Relaxed crystal structures

PbCu2O2 (C2/c), relaxed in r2SCAN:
{"group": "C2/c", "cell": {"a": 8.873, "b": 8.337, "c": 6.013, "beta": 137.46}, "sites": [["Cu", "4b", 0, 0.5, 0], ["Cu", "4c", 0.25, 0.25, 0], ["Pb", "4e", 0, 0.1274, 0.25], ["O", "8f", 0.2136, 0.0696, 0.135]]}

La2O2Te (P-3m1), relaxed in r2SCAN:
{"group": "P-3m1", "cell": {"a": 4.157, "c": 7.569}, "sites": [["La", "2d", "1/3", "2/3", 0.3024], ["O", "2d", "1/3", "2/3", 0.6164], ["Te", "1a", 0, 0, 0]]}

Li2HgO2 (I4/mmm), relaxed in r2SCAN:
{"group": "I4/mmm", "cell": {"a": 3.037, "c": 12.561}, "sites": [["Li", "4e", 0, 0, 0.3119], ["Hg", "2a", 0, 0, 0], ["O", "4e", 0, 0, 0.1579]]}

Al2O2Te (Cmc21), relaxed in r2SCAN:
{"group": "Cmc2_1", "cell": {"a": 11.827, "b": 5.787, "c": 5.011}, "sites": [["Al", "8b", 0.1848, 0.1438, 0.29], ["O", "8b", 0.2282, 0.1279, 0.6347], ["Te", "4a", 0, 0.2685, 0.0787]]}
